Relaxed point defects in KVTeO6 (P-31c)

Each is one defect in a periodic cell, named by the atoms that it adds and removes. Nearby atoms may have rearranged, and its site needn't be the most stable one. Unless it was free, the lattice is the bulk crystal's, which may come from another functional.

O in place of one Te atom (K8O49Te7V8, charge -1, atomic moments summing to 0.8 μB), loosely relaxed in r2SCAN:
72
Lattice="10.2173 0 0 5.1086 8.8484 0 0 0 11.8853" pbc="T T T"
K 0.122 0.025 0.094
K 5.023 0.082 0.095
K 2.523 4.311 0.091
K 7.655 4.423 0.131
O 9.818 4.311 1.741
O 6.666 6.36 1.745
O 2.335 0.145 1.813
O 3.826 1.955 1.803
O 1.499 2.349 1.806
O 6.473 2.6 1.758
O 9.211 1.633 1.908
O 4.465 4.48 1.917
O 11.88 6.136 1.911
O 9.29 7.152 1.914
O 14.27 7.222 1.9
O 12.143 8.753 1.914
O 2.554 1.477 2.368
Te 7.557 1.497 2.847
Te 10.247 5.782 2.843
Te 5.176 5.99 2.842
V 4.899 3.024 3.15
V 12.765 7.378 3.112
V 10.267 2.728 3.161
V 7.823 7.523 3.17
O 8.522 2.77 3.929
O 5.789 4.51 3.934
O 8.651 5.989 3.925
O 5.981 1.754 3.973
O 10.811 4.305 3.982
O 6.184 7.219 3.979
O 8.083 0.043 4.074
O 3.653 6.261 4.071
O 11.238 6.978 4.064
O 10.997 1.732 4.208
O 3.674 2.871 4.211
O 8.336 8.645 4.222
K 7.662 4.415 5.922
K 12.72 4.561 5.915
K 15.229 8.741 5.921
K 10.373 8.825 5.925
O 1.98 0.015 7.779
O 4.106 1.708 7.78
O 1.577 2.7 7.778
O 7.152 0.051 7.878
O 9.174 1.732 7.863
O 6.716 2.67 7.894
O 4.582 4.463 7.86
O 9.656 4.483 7.893
O 6.624 6.118 7.89
O 11.712 6.163 7.878
O 4.137 7.059 7.878
O 9.244 7.083 7.866
V 2.553 1.475 8.776
Te 5.113 2.941 8.882
Te 10.22 2.958 8.881
Te 7.655 7.373 8.879
Te 12.774 7.372 8.894
V 7.684 1.473 9.084
V 5.102 5.878 9.078
V 10.208 5.917 9.085
O 3.086 0.038 9.924
O 1.041 1.735 9.926
O 3.533 2.659 9.924
O 8.248 0.002 10.031
O 6.114 1.705 10.013
O 8.672 2.685 10.041
O 5.652 4.421 10.042
O 10.786 4.446 10.018
O 3.541 6.128 10.025
O 8.663 6.169 10.04
O 6.084 7.122 10.011
O 11.204 7.141 10.029

K in place of one O atom (K9O47Te8V8, charge +1), loosely relaxed in r2SCAN:
72
Lattice="10.2173 0 0 5.1086 8.8484 0 0 0 11.8853" pbc="T T T"
K 10.241 8.731 0.007
K 9.928 2.761 0.256
O 6.475 2.584 1.497
O 4.47 4.435 1.737
O 3.982 1.732 1.756
O 6.486 6.364 1.835
O 8.972 7.044 1.913
O 14.109 7.107 1.937
O 12.152 8.671 1.881
O 11.601 6.07 2.04
O 1.775 0.088 2.074
O 11.548 2.763 2.249
O 9.516 4.255 2.372
V 5.137 2.945 2.586
Te 7.704 1.407 2.779
Te 4.974 5.895 2.92
Te 2.568 1.538 3.061
Te 10.035 5.959 3.072
V 7.487 7.423 3.086
V 12.624 7.373 3.178
O 6.216 1.886 3.829
V 10.382 3.157 3.77
O 5.707 4.386 3.792
O 3.749 2.703 3.959
O 8.238 8.824 4.048
O 13.633 6.094 4.07
O 8.464 6.21 4.143
O 5.998 7.091 4.09
O 11.023 7.268 4.09
O 13.185 8.788 4.111
O 8.947 2.54 4.384
O 1.256 1.897 4.484
O 10.735 4.685 4.512
K 5.159 0.278 5.899
K 7.48 4.326 5.86
K 0.015 0.002 5.964
K 2.731 4.234 5.983
O 9.724 4.423 7.707
O 6.732 6.13 7.748
O 9.171 1.686 7.769
O 1.581 2.573 7.847
O 6.615 2.6 7.795
O 4.588 4.414 7.818
O 11.896 6.095 7.826
O 4.2 7.122 7.827
O 9.358 7.125 7.78
O 12.241 8.802 7.841
O 4.046 1.711 7.923
O 7.169 8.841 7.885
V 5.196 5.876 8.716
V 10.318 5.861 8.696
V 7.628 1.447 8.803
Te 10.205 2.916 8.822
Te 7.765 7.335 8.89
Te 5.089 2.91 8.972
Te 12.852 7.356 8.981
V 2.536 1.431 9.078
O 8.604 2.714 9.874
O 5.676 4.43 9.936
O 10.77 4.386 9.907
O 8.816 6.109 9.895
O 6.23 6.948 9.949
O 8.241 0.056 9.996
O 6.144 1.685 9.991
O 11.166 1.671 10.008
O 3.736 6.176 9.989
O 11.275 6.996 9.98
O 3.494 2.679 10.062
O 8.227 8.831 10.053
K 12.756 4.729 11.848
K 7.418 4.821 11.829
K 5.172 8.276 11.847

K in place of one O atom (K9O47Te8V8, charge +3), loosely relaxed in r2SCAN:
72
Lattice="10.2173 0 0 5.1086 8.8484 0 0 0 11.8853" pbc="T T T"
K 8.577 1.785 0.148
O 4.046 1.777 1.764
O 4.498 4.551 1.799
O 11.519 2.712 1.881
O 6.607 6.298 1.944
O 9.099 7.183 1.874
O 6.984 8.823 1.93
O 7.277 0.065 2.011
O 6.564 2.657 1.966
O 9.705 4.397 1.953
O 11.843 6.237 2.034
O 14.244 7.266 2.135
V 4.919 3.096 2.712
Te 2.474 1.501 2.855
Te 10.165 6.014 2.895
Te 5.093 5.985 3.037
V 7.624 7.426 3.146
V 10.324 3.154 3.25
Te 7.238 1.411 3.286
V 12.747 7.364 3.332
O 8.661 2.571 3.673
O 3.402 2.868 3.812
O 3.112 0.068 4.002
O 5.543 4.419 3.987
O 8.611 6.152 4.031
O 11.167 1.8 4.063
O 11.076 7.252 4.07
O 5.729 1.887 4.201
O 10.79 4.534 4.168
O 13.714 6.201 4.228
O 6.135 7.145 4.173
O 7.938 0.027 4.399
K 7.641 4.378 5.98
K 0.2 0.012 6.109
K 5.004 0.107 6.125
K 2.62 4.22 6.098
O 9.214 1.726 7.725
O 9.855 4.415 7.655
O 6.737 6.115 7.749
O 9.36 7.052 7.742
O 6.583 2.592 7.756
O 11.969 6.144 7.815
O 12.291 8.809 7.81
O 1.631 2.51 7.909
O 4.567 4.393 7.887
O 4.269 7.139 7.87
O 7.235 8.823 7.942
O 4.057 1.671 8.025
V 7.662 1.484 8.661
V 10.402 5.861 8.681
Te 10.258 2.937 8.846
V 5.218 5.846 8.753
Te 7.806 7.287 8.895
Te 5.097 2.888 9.034
Te 12.918 7.388 8.997
V 2.544 1.397 9.222
O 8.604 2.817 9.771
O 10.845 4.428 9.874
O 8.914 6.112 9.891
O 8.306 0.112 9.965
O 6.249 1.712 10.003
O 5.687 4.406 9.997
O 3.772 6.201 10.032
O 6.316 6.837 9.986
O 11.323 7.044 9.959
O 11.148 1.674 10.073
O 8.199 8.774 10.134
O 3.535 2.618 10.179
K 12.666 4.594 11.77
K 7.589 4.904 11.756
K 5.321 8.189 11.787
K 10.298 8.731 11.783

K in place of one O atom (K9O47Te8V8, charge +2, atomic moments summing to 0.9 μB), loosely relaxed in r2SCAN:
72
Lattice="10.2173 0 0 5.1086 8.8484 0 0 0 11.8853" pbc="T T T"
K 8.377 1.742 0.14
O 4.055 1.793 1.813
O 4.499 4.542 1.83
O 11.554 2.706 1.888
O 6.614 6.277 1.936
O 11.793 6.287 1.948
O 9.084 7.137 1.859
O 7 8.844 1.917
O 7.248 0.1 1.993
O 6.579 2.668 2.017
O 9.679 4.372 1.974
O 14.288 7.291 2.07
V 4.923 3.107 2.794
Te 2.471 1.499 2.899
Te 10.159 5.999 2.937
Te 5.082 6.013 3.034
V 7.637 7.419 3.085
V 10.311 3.131 3.226
V 12.713 7.359 3.179
Te 7.259 1.411 3.33
O 8.658 2.581 3.767
O 3.415 2.865 3.868
O 3.142 0.061 3.995
O 5.549 4.448 4.013
O 11.187 1.76 4.088
O 8.601 6.191 4.071
O 13.696 6.198 4.144
O 11.102 7.234 4.079
O 10.809 4.513 4.155
O 6.136 7.155 4.153
O 5.754 1.895 4.256
O 7.944 0.012 4.377
K 7.645 4.402 5.919
K 2.622 4.289 6.037
K 5.259 8.843 6.031
K 4.992 0.052 6.064
O 9.243 1.721 7.728
O 9.837 4.422 7.686
O 6.615 2.611 7.759
O 6.735 6.098 7.759
O 11.952 6.141 7.832
O 9.351 7.056 7.762
O 12.295 8.809 7.81
O 1.651 2.548 7.905
O 4.564 4.381 7.889
O 4.256 7.119 7.865
O 7.218 8.821 7.927
O 4.083 1.662 8.005
V 7.687 1.48 8.641
V 10.389 5.866 8.712
V 5.21 5.838 8.756
Te 10.274 2.942 8.858
Te 7.788 7.289 8.898
Te 5.119 2.881 9.027
Te 12.912 7.381 9.004
V 2.561 1.4 9.176
O 8.627 2.796 9.783
O 8.33 0.1 9.95
O 10.851 4.433 9.894
O 8.89 6.113 9.906
O 6.262 1.695 9.992
O 5.706 4.4 9.993
O 3.754 6.177 10.028
O 6.288 6.861 9.982
O 11.309 7.067 9.969
O 11.179 1.675 10.055
O 8.207 8.776 10.112
O 3.556 2.61 10.158
K 12.684 4.54 11.832
K 7.604 4.902 11.81
K 5.377 8.283 11.805
K 10.243 8.734 11.848

V in place of one O atom (K8O47Te8V9, charge +3), loosely relaxed in r2SCAN:
72
Lattice="10.2173 0 0 5.1086 8.8484 0 0 0 11.8853" pbc="T T T"
O 6.292 2.367 1.266
O 4.426 4.351 1.585
O 12.159 8.481 1.574
O 6.624 6.352 1.78
O 14.213 7.034 1.777
O 3.757 1.656 1.873
O 8.989 7.222 1.99
O 9.298 4.489 2.075
O 11.583 5.959 2.059
Te 7.451 1.228 2.441
V 5.019 2.869 2.417
V 9.647 2.896 2.413
O 1.579 0.179 2.5
Te 5.058 5.791 2.736
O 11.427 2.816 2.786
V 12.753 7.253 3.02
Te 10.059 6.161 3.128
V 7.432 7.398 3.132
Te 2.678 1.427 3.459
O 6.115 1.737 3.633
O 5.795 4.259 3.553
O 13.274 8.767 3.792
O 3.484 6.011 3.898
O 3.83 2.783 4.019
O 11.147 7.421 4.008
O 9.02 2.563 4.1
O 6.009 6.901 4.073
O 8.477 6.146 4.153
O 8.399 8.684 4.221
V 10.666 3.152 4.475
O 10.791 4.853 4.512
O 1.549 1.845 5.008
K 5.404 0.242 6.035
K 7.268 4.336 5.993
K 2.97 4.507 6.113
K 15.133 8.691 6.074
O 9.253 7.168 7.641
O 1.946 0.051 7.746
O 11.776 2.722 7.739
O 9.653 4.428 7.662
O 11.802 6.16 7.672
O 4.092 1.738 7.779
O 4.79 4.383 7.82
O 6.661 6.162 7.779
O 4.188 6.97 7.837
O 12.407 8.847 7.838
O 9.212 1.722 7.866
O 6.73 2.539 7.903
V 10.231 5.93 8.566
V 2.539 1.513 8.736
Te 7.691 7.403 8.796
Te 5.165 2.869 8.945
Te 10.214 2.979 8.873
Te 12.834 7.309 8.88
V 5.192 5.821 8.976
V 7.727 1.399 9.09
O 10.708 4.524 9.841
O 8.79 6.23 9.815
O 11.227 7.04 9.841
O 3.044 0.058 9.88
O 3.553 2.65 9.936
O 6.154 1.603 10.036
O 1.08 1.822 9.954
O 8.683 2.654 10.049
O 5.689 4.37 10.044
O 3.619 6.051 9.958
O 6.193 6.994 9.98
O 13.402 8.78 10.039
K 7.679 4.749 11.629
K 12.625 4.45 11.653
K 10.066 8.636 11.669
K 5.368 8.687 11.704

V in place of one O atom (K8O47Te8V9, charge +5), loosely relaxed in r2SCAN:
72
Lattice="10.2173 0 0 5.1086 8.8484 0 0 0 11.8853" pbc="T T T"
V 8.472 3.096 1.264
O 6.78 3.066 1.393
O 4.013 1.749 1.739
O 4.597 4.401 1.665
O 12.236 8.595 1.732
O 14.276 7.056 1.811
O 11.566 5.93 1.892
O 8.999 7.08 2.011
O 6.667 6.212 2.067
O 6.916 8.816 2.129
O 9.36 4.31 2.243
O 11.333 2.564 2.261
V 5.082 2.966 2.594
V 12.65 7.118 2.714
Te 7.829 1.145 2.901
Te 5.039 5.847 2.942
Te 2.583 1.43 3.023
Te 10.047 5.973 3.098
V 7.515 7.364 3.329
O 6.181 1.73 3.546
O 3.642 2.791 3.83
V 10.481 2.962 3.808
O 5.601 4.265 3.873
O 13.604 5.955 3.858
O 11.193 7.192 3.962
O 13.327 8.567 3.998
O 8.28 8.845 4.137
O 8.913 2.362 4.216
O 5.978 7.054 4.193
O 10.745 4.596 4.329
O 8.55 6.192 4.273
O 1.335 1.893 4.609
K 5.223 0.199 5.86
K 7.452 4.322 5.936
K 2.838 4.396 5.95
K 15.21 8.845 6.084
O 9.205 7.062 7.428
O 9.844 4.321 7.53
O 6.521 6.205 7.595
O 2.061 0.1 7.719
O 1.801 2.605 7.688
O 11.832 6.11 7.69
O 12.219 8.847 7.782
O 4.648 4.418 7.857
O 14.301 7.155 7.89
O 4.275 1.702 7.956
O 6.814 2.704 7.979
O 9.24 1.795 8.416
V 10.172 5.913 8.387
Te 7.634 7.363 8.623
V 7.563 1.286 8.843
Te 10.593 3.039 8.777
V 5.101 5.912 8.812
V 2.76 1.413 8.971
Te 5.21 2.997 9.047
Te 12.726 7.264 8.975
O 8.684 6.084 9.545
O 11.019 7.065 9.739
O 6.158 7.093 9.834
O 10.661 4.53 9.857
O 8.291 8.77 9.851
O 1.221 1.832 9.993
O 3.62 2.693 10.049
O 5.735 4.536 10.013
O 3.558 6.049 9.98
O 6.231 1.711 10.068
O 13.15 8.802 10.063
O 8.934 2.765 11.656
K 7.453 5.568 11.66
K 5.178 8.774 11.7
K 12.617 4.31 11.797
K 10.206 8.68 11.777

V in place of one O atom (K8O47Te8V9, charge +2, atomic moments summing to 0.9 μB), loosely relaxed in r2SCAN:
72
Lattice="10.2173 0 0 5.1086 8.8484 0 0 0 11.8853" pbc="T T T"
O 6.305 2.44 1.308
O 4.44 4.394 1.619
O 12.132 8.555 1.571
O 6.61 6.359 1.776
O 14.213 7.085 1.768
O 3.816 1.708 1.859
O 8.986 7.149 1.945
O 9.383 4.403 2.049
O 11.61 6.001 1.984
O 1.61 0.204 2.418
Te 7.494 1.28 2.47
V 9.752 2.786 2.48
V 5.05 2.923 2.478
O 11.587 2.888 2.769
Te 5.051 5.853 2.754
V 12.705 7.262 2.954
Te 10.059 6.056 3.073
V 7.494 7.396 3.125
Te 2.678 1.444 3.394
O 5.77 4.327 3.613
O 6.146 1.777 3.664
O 13.215 8.761 3.797
O 13.675 6.038 3.876
O 5.999 6.982 4.048
O 11.106 7.365 3.953
O 3.844 2.752 4.051
O 8.465 6.158 4.132
O 8.444 8.702 4.144
O 9.035 2.554 4.182
V 10.696 3.108 4.488
O 10.765 4.831 4.518
O 1.547 1.739 4.958
K 7.314 4.343 5.949
K 5.394 0.223 5.959
K 15.095 8.679 6.017
K 2.973 4.53 6.058
O 1.932 0.034 7.747
O 11.763 2.721 7.738
O 9.622 4.432 7.71
O 11.792 6.127 7.712
O 9.25 7.155 7.673
O 4.085 1.722 7.757
O 4.751 4.394 7.832
O 6.654 6.141 7.815
O 12.379 8.831 7.83
O 9.207 1.712 7.861
O 6.721 2.551 7.879
O 4.18 6.975 7.86
V 10.219 5.921 8.612
V 2.528 1.503 8.715
Te 7.681 7.394 8.814
Te 5.15 2.866 8.917
Te 10.201 2.97 8.883
Te 12.823 7.304 8.891
V 5.177 5.818 9.025
V 7.711 1.397 9.06
O 8.77 6.223 9.85
O 3.051 0.058 9.873
O 1.065 1.794 9.941
O 3.539 2.647 9.91
O 10.716 4.502 9.867
O 11.219 7.054 9.863
O 6.135 1.599 10.005
O 8.657 2.653 10.034
O 5.689 4.358 10.04
O 3.604 6.05 9.987
O 6.172 7.009 9.998
O 13.39 8.789 10.026
K 12.629 4.404 11.719
K 7.676 4.717 11.713
K 10.046 8.682 11.718
K 5.331 8.68 11.762

V in place of one O atom (K8O47Te8V9, charge +4, atomic moments summing to 0.9 μB), loosely relaxed in r2SCAN:
72
Lattice="10.2173 0 0 5.1086 8.8484 0 0 0 11.8853" pbc="T T T"
V 9.118 3.063 0.841
O 9.659 4.595 1.389
O 7.551 2.745 1.507
O 7.341 8.678 1.478
O 4.347 1.905 1.844
O 6.676 6.207 1.842
O 9.347 7.244 1.765
O 11.952 6.076 1.924
O 12.302 8.684 1.947
O 9.986 1.954 1.993
O 4.559 4.415 2.032
O 14.322 7.118 2.051
Te 2.641 1.387 2.547
Te 10.28 5.943 2.76
V 7.727 7.369 2.759
Te 7.673 1.287 3.046
Te 5.205 5.912 3.039
V 4.931 3.023 3.249
V 12.843 7.24 3.239
V 10.247 2.759 3.664
O 3.074 0.036 3.804
O 10.872 4.385 3.796
O 8.668 6.036 3.755
O 6.073 1.738 3.879
O 11.211 7.049 4.039
O 6.256 7.183 3.997
O 3.568 2.777 4.143
O 5.855 4.408 4.05
O 8.623 2.654 4.248
O 3.627 6.106 4.199
O 13.267 8.738 4.26
O 11.18 1.825 4.592
K 10.003 8.824 5.888
K 7.772 4.61 6.009
K 12.602 4.33 6.055
K 5.202 8.672 6.067
O 4.555 4.445 7.616
O 6.576 6.317 7.629
O 6.709 2.621 7.694
O 14.182 7.1 7.73
O 12.106 8.752 7.712
O 2.045 0.119 7.833
O 4.075 1.725 7.804
O 11.635 6.079 7.848
O 9.188 7.048 7.782
O 11.715 2.68 8.067
O 9.514 4.301 8.201
O 9.179 1.74 8.447
V 5.077 5.931 8.553
V 7.482 1.282 8.661
Te 5.117 2.982 8.776
V 10.125 5.876 8.897
Te 7.636 7.435 8.867
V 2.606 1.496 9.007
Te 12.683 7.263 8.962
Te 10.339 2.972 9.348
O 5.677 4.507 9.712
O 6.05 7.071 9.84
O 6.185 1.777 9.866
O 3.631 6.112 9.894
O 3.119 0.04 9.998
O 3.62 2.723 9.952
O 8.648 6.23 9.973
O 11.128 7.04 10.022
O 13.101 8.832 9.964
O 10.882 4.56 10.184
O 1.166 1.707 10.294
O 9.067 2.768 11.033
K 7.107 5.026 11.608
K 5.258 0.071 11.762
K 2.827 4.549 11.83
K 4.963 8.508 11.753

V in place of one K atom (K7O48Te8V9, charge +4), loosely relaxed in r2SCAN:
72
Lattice="10.2173 0 0 5.1086 8.8484 0 0 0 11.8853" pbc="T T T"
K 12.675 4.363 0.016
V 13.86 8.674 0.859
O 9.123 1.407 1.619
O 1.954 0.045 1.679
O 6.717 6.137 1.668
O 9.258 7.166 1.68
O 14.334 7.171 1.742
O 4.095 1.855 1.83
O 6.609 2.66 1.824
O 12.247 8.726 1.759
O 4.51 4.397 1.883
O 9.778 4.361 1.941
O 11.723 2.84 2.005
O 11.855 6.163 2.006
V 7.663 7.442 2.555
Te 5.223 5.858 2.833
Te 2.533 1.489 2.864
Te 7.61 1.531 2.917
Te 10.175 5.975 2.879
V 5.049 2.935 3.072
V 12.734 7.301 3.237
V 10.354 3.152 3.272
O 6.161 7.168 3.793
O 8.181 8.799 3.826
O 8.249 0.015 3.93
O 8.692 2.739 3.88
O 8.607 6.257 3.857
O 6.075 1.679 4.023
O 11.181 1.749 4.037
O 5.747 4.388 3.96
O 3.629 6.18 3.981
O 3.584 2.655 4.058
O 11.199 7.238 4.069
O 10.797 4.551 4.197
K 4.831 0.049 6.019
K 7.709 4.72 5.958
K 5.275 8.674 5.999
K 2.677 4.279 6.085
O 6.623 2.734 7.604
O 9.199 1.646 7.78
O 11.688 6.006 7.795
O 9.235 7.018 7.834
O 2.061 0.091 7.872
O 4.037 1.816 7.877
O 1.587 2.658 7.915
O 9.619 4.405 7.878
O 4.577 4.563 7.937
O 6.577 6.207 7.907
O 4.141 7.124 7.973
O 12.266 8.817 8.221
V 7.573 1.678 8.587
Te 10.213 2.889 8.902
Te 5.042 3.026 8.911
Te 12.721 7.094 8.872
Te 7.682 7.416 8.874
V 10.123 5.812 9.025
V 2.544 1.485 9.138
V 5.184 5.955 9.209
O 6.214 1.848 9.876
O 8.563 2.629 9.854
O 3.174 0.013 10.006
O 10.683 4.388 10.044
O 8.646 6.152 10.011
O 11.211 7.034 10.026
O 0.988 1.678 10.05
O 3.559 2.687 10.097
O 5.701 4.459 10.077
O 3.55 6.112 10.12
O 6.14 7.158 10.08
O 13.617 8.688 11.161
K 5.109 0.214 11.745
K 7.807 4.282 11.813

V in place of one K atom (K7O48Te8V9, charge +3, atomic moments summing to 0.9 μB), loosely relaxed in r2SCAN:
72
Lattice="10.2173 0 0 5.1086 8.8484 0 0 0 11.8853" pbc="T T T"
K 12.584 4.271 0.033
V 13.817 8.531 0.589
O 9.074 1.263 1.459
O 1.942 0.033 1.745
O 6.573 2.646 1.701
O 6.712 6.135 1.668
O 9.232 7.148 1.701
O 14.28 7.129 1.745
O 12.236 8.632 1.666
O 4.046 1.834 1.823
O 4.495 4.383 1.834
O 9.757 4.335 1.97
O 11.831 6.085 1.995
O 11.695 2.806 2.061
V 7.648 7.422 2.595
Te 7.599 1.446 2.708
Te 5.191 5.847 2.792
Te 2.533 1.478 2.928
Te 10.162 5.948 2.886
V 5.08 2.919 2.996
V 12.74 7.267 3.177
V 10.338 3.123 3.318
O 8.665 2.644 3.732
O 6.124 7.137 3.801
O 13.324 8.824 3.841
O 6.096 1.633 3.877
O 5.75 4.369 3.906
O 8.594 6.23 3.874
O 8.181 8.782 3.877
O 3.61 6.146 3.966
O 11.178 7.23 4.012
O 11.186 1.745 4.107
O 3.622 2.654 4.055
O 10.744 4.528 4.245
K 4.905 0.113 5.995
K 7.654 4.721 5.952
K 2.664 4.382 6.12
K 5.225 8.615 6.063
O 6.596 2.752 7.593
O 9.181 1.712 7.759
O 9.709 4.467 7.79
O 9.31 7.09 7.845
O 2.079 0.054 7.905
O 4.025 1.863 7.852
O 1.573 2.658 7.865
O 4.585 4.626 7.972
O 11.878 6.145 8.036
O 6.626 6.222 7.988
O 7.175 0.011 8.293
O 14.417 7.293 8.297
V 7.555 1.715 8.586
Te 10.212 2.942 8.874
Te 5.023 3.062 8.919
V 10.256 5.877 8.886
Te 7.75 7.411 8.955
V 2.53 1.502 9.089
V 5.222 5.98 9.306
Te 12.81 7.28 9.273
O 8.555 2.698 9.825
O 6.175 1.87 9.867
O 3.189 0.07 10.025
O 11.189 1.699 10.005
O 10.694 4.415 9.998
O 8.766 6.182 10.011
O 3.524 2.714 10.074
O 5.725 4.445 10.108
O 6.237 7.114 10.211
O 11.187 7.057 10.192
O 3.614 6.011 10.278
O 13.352 8.593 10.826
K 5.073 0.243 11.776
K 7.881 4.361 11.791

V in place of one Te atom (K8O48Te7V9, charge -1), loosely relaxed in r2SCAN:
72
Lattice="10.2173 0 0 5.1086 8.8484 0 0 0 11.8853" pbc="T T T"
K 5.094 0.01 0.09
K 7.653 4.438 0.101
K 12.752 4.416 0.077
K 5.154 8.827 0.086
O 11.691 2.578 1.846
O 9.282 1.71 1.925
O 4.048 1.858 1.855
O 6.609 2.692 1.876
O 4.501 4.381 1.94
O 9.682 4.378 1.879
O 6.683 6.205 1.885
O 11.797 6.193 1.885
O 14.268 7.123 1.884
O 9.198 7.182 1.943
O 7.243 8.839 1.862
O 12.23 8.799 1.882
V 2.554 1.476 2.704
Te 7.649 1.497 2.889
Te 5.131 5.905 2.899
Te 10.2 5.872 2.898
V 5.007 2.93 3.144
V 10.292 2.869 3.132
V 12.764 7.373 3.065
V 7.694 7.474 3.159
O 8.182 0.005 4.046
O 6.079 1.717 4.045
O 8.673 2.69 4.043
O 10.809 4.406 4.04
O 6.099 7.163 4.05
O 3.005 0.021 4.07
O 1.075 1.817 4.06
O 3.593 2.586 4.063
O 5.655 4.424 4.056
O 8.653 6.157 4.06
O 13.783 6.19 4.055
O 11.226 7.086 4.051
K 10.214 0.055 5.88
K 2.577 4.396 5.871
K 7.657 4.397 5.896
K 10.202 8.843 5.882
O 2.001 0.023 7.829
O 4.084 1.714 7.83
O 1.573 2.667 7.822
O 4.567 4.447 7.81
O 9.663 4.454 7.827
O 6.644 6.14 7.824
O 11.744 6.149 7.816
O 4.137 7.104 7.821
O 9.239 7.101 7.825
O 7.115 0.04 7.852
O 9.179 1.723 7.851
O 6.692 2.665 7.857
V 2.549 1.472 8.911
Te 5.107 2.947 8.895
Te 10.214 2.95 8.895
V 5.108 5.894 8.898
V 10.219 5.903 8.911
Te 7.661 7.37 8.901
Te 12.771 7.373 8.889
V 7.663 1.473 9.001
O 3.102 0.025 9.981
O 8.227 0.014 10.002
O 1.02 1.726 9.98
O 6.115 1.718 10.004
O 3.528 2.687 9.97
O 8.646 2.691 10.004
O 5.654 4.45 9.974
O 10.779 4.452 9.969
O 3.568 6.134 9.961
O 8.686 6.144 9.979
O 6.083 7.101 9.972
O 11.198 7.107 9.976

Te in place of one O atom (K8O47Te9V8, charge +2), loosely relaxed in r2SCAN:
72
Lattice="10.2173 0 0 5.1086 8.8484 0 0 0 11.8853" pbc="T T T"
K 10.221 8.744 0.027
Te 9.149 3.601 0.053
K 2.565 4.343 0.093
K 5.232 8.723 0.082
O 6.439 2.772 1.464
O 12.315 8.789 1.746
O 4.076 1.754 1.757
O 9.866 4.374 1.937
O 4.51 4.569 1.9
O 11.876 6.245 1.87
O 9.131 7.17 1.941
O 11.617 2.553 2.041
O 4.206 7.254 2.06
O 7.063 8.758 2.142
O 6.712 6.25 2.168
Te 7.739 1.598 2.604
V 5.13 3.032 2.681
Te 10.318 6.071 2.885
Te 2.652 1.435 3.01
V 12.836 7.571 3.086
Te 5.096 5.964 3.151
V 7.696 7.339 3.341
V 10.559 3.143 3.481
O 6.279 1.943 3.764
O 3.708 2.706 3.937
O 8.216 0.165 3.985
O 5.67 4.377 4.005
O 11.239 7.351 3.984
O 9.016 2.82 4.054
O 11.044 4.687 4.116
O 8.8 6.119 4.115
O 13.718 6.262 4.162
O 8.358 8.834 4.164
O 1.242 1.872 4.357
O 6.195 7.076 4.351
K 5.353 0.279 5.853
K 7.603 4.267 5.898
K 10.17 0.024 5.99
K 2.647 4.28 5.96
O 4.662 4.277 7.585
O 6.688 2.345 7.725
O 6.7 6.161 7.696
O 4.022 6.907 7.728
O 4.012 1.593 7.838
O 1.998 0.035 7.896
O 9.15 1.548 7.973
O 11.733 2.657 7.997
O 11.693 5.823 8.015
O 9.283 7.108 7.966
O 12.138 8.582 7.954
O 9.579 4.335 8.087
V 5.145 5.756 8.542
Te 5.155 2.793 8.765
Te 7.59 7.376 8.941
V 7.587 1.167 8.976
Te 10.142 2.776 9.017
V 10.084 5.868 8.983
Te 12.76 7.08 9.011
V 2.553 1.446 9.081
O 5.792 4.317 9.665
O 5.97 7.015 9.844
O 6.098 1.566 9.949
O 3.681 5.85 9.89
O 3.596 2.652 9.952
O 8.571 6.126 10.045
O 13.334 8.631 10.038
O 0.984 1.63 10.122
O 8.538 2.521 10.103
O 11.197 6.86 10.126
O 8.131 8.827 10.101
O 10.41 4.232 10.465
K 6.3 5.267 11.844

Te in place of one O atom (K8O47Te9V8, charge +4), loosely relaxed in r2SCAN:
72
Lattice="10.2173 0 0 5.1086 8.8484 0 0 0 11.8853" pbc="T T T"
K 10.136 0.013 0.046
O 1.5 2.458 1.632
O 10.037 4.593 1.563
O 7.508 0.077 1.738
O 6.469 2.671 1.826
O 4.122 1.64 1.867
O 12.095 6.384 1.862
O 4.527 4.505 2.049
O 9.286 7.257 1.957
O 7.092 8.577 1.985
O 4.409 7.193 2.167
O 6.887 5.972 2.283
V 10.433 3.039 2.767
Te 10.457 6.084 2.826
Te 2.522 1.304 2.86
V 4.915 3 2.92
Te 7.362 1.451 2.978
V 13.031 7.438 3.104
O 8.737 2.704 3.279
Te 5.269 5.879 3.288
V 7.822 7.271 3.28
O 10.998 4.409 3.732
O 11.115 1.716 3.849
O 3.387 2.716 3.874
O 11.406 7.236 4.014
O 8.185 0.134 4.108
O 5.942 1.769 4.116
O 8.957 6.135 4.096
O 8.238 8.832 4.131
O 5.604 4.266 4.212
O 3.618 6.24 4.233
O 6.318 7.035 4.385
K 0.079 0.06 6.011
K 7.76 4.333 5.982
K 12.688 4.31 5.978
K 10.202 8.789 6.018
O 4.65 4.364 7.575
O 6.75 2.452 7.744
O 6.692 6.259 7.665
O 14.197 6.983 7.707
O 4.074 1.682 7.839
O 2.087 0.12 7.856
O 9.174 1.558 8.011
O 11.748 2.707 8.025
O 11.637 5.892 8.019
O 9.289 7.126 8.017
O 12.075 8.632 7.957
O 9.59 4.341 8.175
V 5.134 5.854 8.489
Te 5.189 2.908 8.771
V 7.559 1.207 8.907
Te 7.588 7.456 8.937
Te 12.731 7.119 9.013
V 2.615 1.516 9.065
Te 10.172 2.767 9.069
V 10.059 5.885 9.071
O 5.847 4.433 9.651
O 5.936 7.164 9.785
O 6.121 1.661 9.938
O 3.627 2.746 9.941
O 3.688 5.915 9.875
O 13.264 8.666 10.031
O 3.067 0.053 10.084
O 8.515 6.17 10.064
O 1.042 1.678 10.173
O 8.587 2.499 10.177
O 11.2 6.83 10.184
O 10.328 4.247 10.572
K 5.934 5.601 11.844
K 10.319 8.834 11.85
Te 8.93 3.739 11.882
K 2.564 4.414 11.871
